Relaxed surfaces of Sm2CrNiSi4 (Pmmn)

Miller indices refer to the conventional cell with roughly a = 4.1 Å, b = 4.0 Å, c = 17.1 Å. A slab's termination, or an adsorbate's site, needn't be the most stable one. Unless it was free, the lattice is the bulk crystal's, which may come from another functional.

A (001) slab (8 Cr, 8 Ni, 32 Si and 16 Sm atoms, net moment 0.1 μB), relaxed in r2SCAN with the first 48 atoms held:
64
Lattice="5.7497 0 0 0.0907 5.749 0 0 0 49.3187" pbc="T T F"
Ni 2.898 1.437 12.404
Ni 0.068 4.312 12.404
Si 1.437 0 13.507
Si 4.312 0 13.53
Si 1.483 2.874 13.53
Si 4.358 2.874 13.507
Ni 0.023 1.437 14.634
Ni 2.943 4.312 14.634
Sm 2.898 1.437 15.848
Sm 0.068 4.312 15.848
Si 0.023 1.437 16.902
Si 2.943 4.312 16.902
Si 1.437 0 18.162
Si 4.358 2.874 18.162
Sm 4.312 0 19.307
Sm 1.483 2.874 19.307
Si 1.437 0 20.537
Si 4.358 2.874 20.537
Cr 0.023 1.437 21.983
Cr 2.898 1.437 21.983
Cr 0.068 4.312 21.983
Cr 2.943 4.312 21.983
Si 4.312 0 23.43
Si 1.483 2.874 23.43
Sm 1.437 0 24.659
Sm 4.358 2.874 24.659
Si 4.312 0 25.805
Si 1.483 2.874 25.805
Si 2.898 1.437 27.065
Si 0.068 4.312 27.065
Sm 0.023 1.437 28.119
Sm 2.943 4.312 28.119
Ni 2.898 1.437 29.333
Ni 0.068 4.312 29.333
Si 1.437 0 30.436
Si 4.358 2.874 30.436
Si 4.312 0 30.459
Si 1.483 2.874 30.459
Ni 0.023 1.437 31.563
Ni 2.943 4.312 31.563
Sm 2.898 1.437 32.777
Sm 0.068 4.312 32.777
Si 0.023 1.437 33.831
Si 2.943 4.312 33.831
Si 1.437 0 35.091
Si 4.358 2.874 35.091
Sm 4.312 0 36.237
Sm 1.483 2.874 36.237
Sm 1.437 0 7.949
Si 4.312 0 8.764
Si 1.483 2.874 8.764
Si 2.918 1.458 10.118
Si 5.797 4.291 10.118
Sm 0.049 1.411 11.188
Sm 2.917 4.338 11.188
Si 1.437 0 37.452
Si 4.358 2.874 37.501
Cr 0.053 1.406 38.939
Cr 2.869 1.409 38.93
Cr 0.096 4.34 38.93
Cr 2.912 4.343 38.939
Si 4.312 0 40.426
Si 1.483 2.874 40.426
Sm 4.358 2.874 41.329

A (001) slab (4 Cr, 4 Ni, 16 Si and 8 Sm atoms, net moment 0.3 μB), relaxed in r2SCAN with the first 23 atoms held:
32
Lattice="4.0335 0 0 0 4.0976 0 0 0 48.0889" pbc="T T F"
Ni 1.008 3.073 12.404
Si 1.008 1.024 13.507
Si 3.025 3.073 13.53
Ni 3.025 1.024 14.634
Sm 1.008 3.073 15.848
Si 3.025 1.024 16.902
Si 1.008 1.024 18.162
Sm 3.025 3.073 19.307
Si 1.008 1.024 20.537
Cr 3.025 1.024 21.983
Cr 1.008 3.073 21.983
Si 3.025 3.073 23.43
Sm 1.008 1.024 24.659
Si 3.025 3.073 25.805
Si 1.008 3.073 27.065
Sm 3.025 1.024 28.119
Ni 1.008 3.073 29.333
Si 1.008 1.024 30.436
Si 3.025 3.073 30.459
Ni 3.025 1.024 31.563
Sm 1.008 3.073 32.777
Si 3.025 1.024 33.831
Si 1.008 1.024 35.091
Sm 1.008 1.024 7.968
Si 3.025 3.073 8.715
Si 1.008 3.073 10.134
Sm 3.025 1.024 11.199
Sm 3.025 3.073 36.249
Si 1.008 1.024 37.468
Cr 3.025 1.024 38.876
Cr 1.008 3.073 38.91
Si 3.025 3.073 40.142

A (112) slab (16 Cr, 16 Ni, 64 Si and 32 Sm atoms, net moment 0.2 μB), relaxed in r2SCAN with the first 48 atoms held:
128
Lattice="5.7497 0 0 -0.1814 35.7577 0 0 0 26.3475" pbc="T T F"
Sm 4.267 11.145 11.201
Sm 4.176 29.024 11.201
Si 2.807 16.047 11.348
Si 2.716 33.926 11.348
Si 1.392 12.143 11.54
Si 1.301 30.022 11.54
Si -0.023 8.466 11.809
Si 2.852 8.488 11.817
Si -0.113 26.345 11.809
Si 2.761 26.367 11.817
Si 1.437 4.811 12.086
Si 1.347 22.69 12.086
Si 0.023 0.907 12.278
Si -0.068 18.786 12.278
Sm 4.312 5.81 12.425
Sm 4.222 23.688 12.425
Sm 2.898 2.072 12.673
Sm 2.807 19.951 12.673
Ni 1.437 6.959 12.815
Ni 1.347 24.838 12.815
Si 0.023 3.156 13.042
Si -0.068 21.035 13.042
Cr 1.392 16.955 13.174
Cr 4.267 16.954 13.174
Cr 1.301 34.834 13.174
Cr 4.176 34.833 13.174
Si -0.023 12.874 13.306
Si -0.113 30.753 13.306
Ni 4.312 9.071 13.532
Ni 4.222 26.95 13.532
Sm 2.852 13.958 13.674
Sm 2.761 31.837 13.674
Sm 1.437 10.221 13.923
Sm 1.347 28.099 13.923
Si -0.023 15.123 14.07
Si -0.113 33.002 14.07
Si 4.312 11.219 14.262
Si 4.222 29.098 14.262
Si 2.898 7.542 14.531
Si 0.023 7.564 14.538
Si -0.068 25.443 14.538
Si 2.807 25.421 14.531
Si 4.358 3.887 14.808
Si 4.267 21.766 14.808
Si 2.852 17.862 15
Si 2.761 35.741 15
Sm 1.483 4.885 15.147
Sm 1.392 22.764 15.147
Si -0.105 32.391 7.819
Cr 1.416 0.771 7.944
Cr 4.298 0.794 7.93
Si 0.007 14.676 7.917
Sm 2.679 33.516 8.273
Sm 2.777 15.812 8.37
Ni 4.247 10.801 8.487
Sm 1.327 12.077 8.534
Ni 4.158 28.596 8.503
Si 5.545 34.594 8.539
Si 4.171 13.057 8.639
Sm 1.244 29.876 8.556
Si 5.641 16.852 8.707
Si 4.085 30.844 8.673
Si 0.134 9.372 9.136
Si 2.627 9.379 9.138
Si 0.048 27.188 9.174
Si 2.538 27.198 9.177
Si 4.352 5.744 9.367
Si 4.264 23.539 9.386
Si 2.863 1.945 9.598
Si 2.778 19.687 9.61
Sm 1.375 6.732 9.74
Sm 1.285 24.538 9.747
Sm 5.704 3.07 10.02
Ni 4.252 7.937 9.992
Sm 5.613 20.829 10.002
Ni 4.162 25.749 10.008
Si 2.828 4.186 10.199
Si 2.74 21.95 10.195
Cr 1.351 17.879 10.432
Cr 4.236 17.874 10.427
Cr 4.166 35.746 10.368
Cr 1.242 35.751 10.382
Si 2.833 13.781 10.575
Si 2.745 31.644 10.584
Ni 1.386 10.024 10.965
Sm -0.066 14.843 10.998
Ni 1.297 27.899 10.981
Sm -0.153 32.726 10.954
Sm 0.066 1.188 15.35
Ni 4.363 6.007 15.382
Sm -0.028 19.062 15.393
Ni 4.271 23.889 15.366
Si 2.916 2.249 15.772
Si 2.823 20.144 15.764
Cr 1.333 33.914 15.921
Cr 4.217 33.909 15.915
Cr 1.403 16.042 15.98
Cr 4.327 16.037 15.965
Si 2.922 11.844 16.149
Si 2.828 29.838 16.152
Sm 0.046 12.96 16.327
Ni 1.407 26.039 16.34
Sm -0.044 30.959 16.345
Ni 1.498 8.093 16.356
Sm 4.375 9.299 16.607
Sm 4.283 27.249 16.601
Si 2.886 14.086 16.749
Si 2.791 32.1 16.738
Si 1.398 10.287 16.98
Si 1.304 28.249 16.961
Si 3.123 6.651 17.209
Si 5.616 6.658 17.212
Si 3.031 24.59 17.171
Si 5.52 24.6 17.173
Si -0.073 34.936 17.641
Si 1.579 2.973 17.708
Si 1.484 20.944 17.675
Sm 4.422 3.953 17.814
Si 0.023 17.194 17.809
Sm 4.324 21.912 17.791
Ni 1.41 23.192 17.845
Ni 1.503 5.23 17.86
Sm 2.973 0.218 17.978
Sm 2.889 18.272 18.074
Si -0.007 1.354 18.431
Cr 1.452 15.236 18.417
Cr 4.333 15.26 18.403
Si -0.076 19.397 18.529

A (111) slab (16 Cr, 16 Ni, 64 Si and 32 Sm atoms), relaxed in r2SCAN with the first 56 atoms held:
128
Lattice="5.7497 0 0 -0.0907 34.3433 0 0 0 26.7977" pbc="T T F"
Si 2.807 13.645 11.341
Si 5.636 30.816 11.341
Si 4.267 5.491 11.415
Si 1.347 22.662 11.415
Sm 5.682 14.774 11.533
Sm 2.761 31.946 11.533
Sm 1.392 6.53 11.591
Sm 4.222 23.702 11.591
Si 2.807 15.986 11.739
Si 5.636 33.158 11.739
Ni 4.267 7.727 11.794
Ni 1.347 24.899 11.794
Si 2.852 1.666 12.223
Ni 1.392 9.926 12.168
Si 5.682 18.838 12.223
Ni 4.222 27.097 12.168
Sm 5.727 2.879 12.429
Sm 4.267 11.123 12.371
Sm 2.807 20.051 12.429
Sm 1.347 28.294 12.371
Si 1.392 12.162 12.547
Si 4.222 29.334 12.547
Si 2.852 4.008 12.621
Si 5.682 21.18 12.621
Cr 1.437 0 13.398
Cr 4.312 0 13.398
Si -0.023 8.574 13.396
Si 2.852 8.597 13.4
Cr 1.392 17.172 13.398
Cr 4.267 17.171 13.398
Si 2.807 25.746 13.396
Si -0.068 25.769 13.4
Si 1.437 5.01 14.249
Si -0.023 13.163 14.175
Si 4.267 22.181 14.249
Si 2.807 30.335 14.175
Sm 4.312 6.049 14.425
Sm 2.852 14.293 14.367
Sm 1.392 23.221 14.425
Sm -0.068 31.464 14.367
Ni 1.437 7.246 14.628
Si -0.023 15.505 14.573
Ni 4.267 24.418 14.628
Si 2.807 32.677 14.573
Ni 4.312 9.444 15.002
Ni 1.392 26.616 15.002
Si 0.023 1.185 15.057
Si 2.852 18.357 15.057
Sm 1.437 10.642 15.205
Sm 4.267 27.813 15.205
Sm 2.898 2.398 15.263
Sm -0.023 19.569 15.263
Si 4.312 11.681 15.381
Si 1.392 28.852 15.381
Si 0.023 3.527 15.455
Si 2.852 20.699 15.455
Cr 1.369 0.908 7.95
Cr 4.198 18.079 7.95
Cr 4.246 0.883 7.959
Cr 1.326 18.054 7.959
Si 1.422 6.056 8.543
Si -0.028 13.958 8.477
Si 4.252 23.227 8.543
Si 2.802 31.129 8.477
Sm 4.216 7.149 8.817
Sm 2.763 15.131 8.758
Sm 1.296 24.32 8.817
Sm 5.592 32.302 8.758
Si 5.632 16.244 8.857
Si 2.712 33.416 8.857
Ni 1.347 8.22 9.074
Ni 4.176 25.392 9.074
Si 5.683 2.318 9.403
Si 2.763 19.49 9.403
Ni 4.229 10.342 9.473
Ni 1.309 27.513 9.473
Sm 2.78 3.479 9.635
Si 5.648 4.63 9.622
Sm 1.318 11.547 9.579
Si 4.168 12.59 9.59
Sm 5.609 20.65 9.635
Si 2.727 21.801 9.622
Sm 4.147 28.719 9.579
Si 1.248 29.762 9.59
Cr 1.41 0.483 10.478
Cr 4.266 0.492 10.49
Cr 1.346 17.664 10.49
Cr 4.24 17.654 10.478
Si 2.782 9.06 10.583
Si 5.696 9.069 10.593
Si 2.776 26.241 10.593
Si 5.612 26.232 10.583
Cr 1.429 16.693 16.242
Cr 4.309 16.686 16.235
Cr 1.389 33.857 16.235
Cr 4.259 33.865 16.242
Si 0.029 8.113 16.261
Si 2.892 8.096 16.267
Si -0.028 25.267 16.267
Si 2.858 25.285 16.261
Si 2.922 12.736 17.113
Sm 0.045 13.874 17.145
Si 0.001 29.908 17.113
Sm 2.874 31.045 17.145
Si 4.377 4.407 17.154
Si 1.457 21.578 17.154
Ni 4.36 6.618 17.34
Si 2.889 15.055 17.343
Ni 1.439 23.79 17.34
Si -0.031 32.227 17.343
Sm 1.497 5.585 17.352
Sm 4.327 22.757 17.352
Si 2.938 0.754 17.798
Si 0.018 17.926 17.798
Ni 1.488 9.075 17.866
Ni 4.317 26.247 17.866
Sm 0.048 1.827 17.967
Sm 4.371 10.285 18.016
Sm 2.878 18.999 17.967
Sm 1.451 27.457 18.016
Si 1.376 11.338 18.163
Si 4.206 28.51 18.163
Si 2.846 3.011 18.295
Si 5.676 20.182 18.295
Si 3.082 7.746 18.838
Si 5.631 7.744 18.826
Si 0.162 24.917 18.838
Si 2.711 24.916 18.826

A (110) slab (16 Cr, 16 Ni, 64 Si and 32 Sm atoms), relaxed in r2SCAN with the first 64 atoms held:
128
Lattice="5.7497 0 0 0 33.8587 0 0 0 25.5207" pbc="T T F"
Si 0.023 1.446 10.604
Sm 2.898 2.676 10.604
Si 0.023 3.821 10.604
Si 0.023 8.476 10.604
Si 2.898 8.453 10.604
Si 2.898 13.108 10.604
Sm 0.023 14.253 10.604
Si 2.898 15.483 10.604
Si 0.023 18.376 10.604
Sm 2.898 19.605 10.604
Si 0.023 20.751 10.604
Si 0.023 25.406 10.604
Si 2.898 25.382 10.604
Si 2.898 30.037 10.604
Sm 0.023 31.183 10.604
Si 2.898 32.412 10.604
Cr 1.483 0 12.042
Cr 4.358 0 12.042
Si 4.358 5.081 12.042
Sm 1.483 6.136 12.042
Ni 4.358 7.35 12.042
Ni 1.483 9.58 12.042
Sm 4.358 10.794 12.042
Si 1.483 11.848 12.042
Cr 1.483 16.93 12.042
Cr 4.358 16.929 12.042
Si 4.358 22.011 12.042
Sm 1.483 23.065 12.042
Ni 4.358 24.279 12.042
Ni 1.483 26.509 12.042
Sm 4.358 27.723 12.042
Si 1.483 28.777 12.042
Si 2.943 1.446 13.479
Sm 0.068 2.676 13.479
Si 2.943 3.821 13.479
Si 0.068 8.453 13.479
Si 2.943 8.476 13.479
Si 0.068 13.108 13.479
Sm 2.943 14.253 13.479
Si 0.068 15.483 13.479
Si 2.943 18.376 13.479
Sm 0.068 19.605 13.479
Si 2.943 20.751 13.479
Si 0.068 25.382 13.479
Si 2.943 25.406 13.479
Si 0.068 30.037 13.479
Sm 2.943 31.183 13.479
Si 0.068 32.412 13.479
Cr 1.528 0 14.916
Cr 4.403 0 14.916
Si 1.528 5.081 14.916
Sm 4.403 6.136 14.916
Ni 1.528 7.35 14.916
Ni 4.403 9.58 14.916
Sm 1.528 10.794 14.916
Si 4.403 11.848 14.916
Cr 1.528 16.929 14.916
Cr 4.403 16.93 14.916
Si 1.528 22.011 14.916
Sm 4.403 23.065 14.916
Ni 1.528 24.279 14.916
Ni 4.403 26.509 14.916
Sm 1.528 27.723 14.916
Si 4.403 28.777 14.916
Si 2.945 3.783 7.715
Si 0.071 13.146 7.715
Si 2.945 20.713 7.715
Si 0.071 30.075 7.715
Si 2.853 1.476 7.826
Sm 5.741 2.566 7.842
Sm 2.866 14.364 7.842
Si 5.728 15.453 7.826
Si 2.853 18.406 7.826
Sm 5.741 19.495 7.842
Sm 2.866 31.293 7.842
Si 5.728 32.382 7.826
Si 2.869 8.472 7.973
Si 5.743 8.458 7.973
Si 2.869 25.401 7.973
Si 5.743 25.387 7.973
Si 1.413 4.992 9.061
Sm 4.29 6.1 9.143
Sm 1.415 10.829 9.143
Si 4.288 11.937 9.061
Si 1.413 21.922 9.061
Sm 4.29 23.029 9.143
Sm 1.415 27.759 9.143
Si 4.288 28.866 9.061
Cr 1.441 0.006 9.156
Ni 1.431 7.23 9.22
Ni 4.306 9.699 9.22
Cr 1.441 16.936 9.156
Cr 4.315 16.923 9.156
Ni 1.431 24.16 9.22
Ni 4.306 26.628 9.22
Cr 4.315 33.852 9.156
Si 0.121 1.61 16.332
Sm 3.023 2.803 16.328
Si 0.121 8.467 16.323
Si 2.996 8.462 16.323
Sm 0.148 14.127 16.328
Si 2.996 15.319 16.332
Si 0.121 18.539 16.332
Sm 3.023 19.732 16.328
Si 0.121 25.396 16.323
Si 2.996 25.392 16.323
Sm 0.148 31.056 16.328
Si 2.996 32.249 16.332
Si 0.15 3.93 16.542
Si 3.025 12.999 16.542
Si 0.15 20.859 16.542
Si 3.025 29.929 16.542
Cr 1.569 -0.001 17.543
Cr 4.444 0.001 17.543
Cr 1.569 16.928 17.543
Cr 4.444 16.931 17.543
Ni 4.447 7.412 17.676
Ni 1.572 9.517 17.676
Ni 4.447 24.342 17.676
Ni 1.572 26.446 17.676
Si 4.377 5.172 17.832
Sm 1.587 6.26 17.757
Sm 4.462 10.669 17.757
Si 1.502 11.757 17.832
Si 4.377 22.101 17.832
Sm 1.587 23.189 17.757
Sm 4.462 27.599 17.757
Si 1.502 28.687 17.832
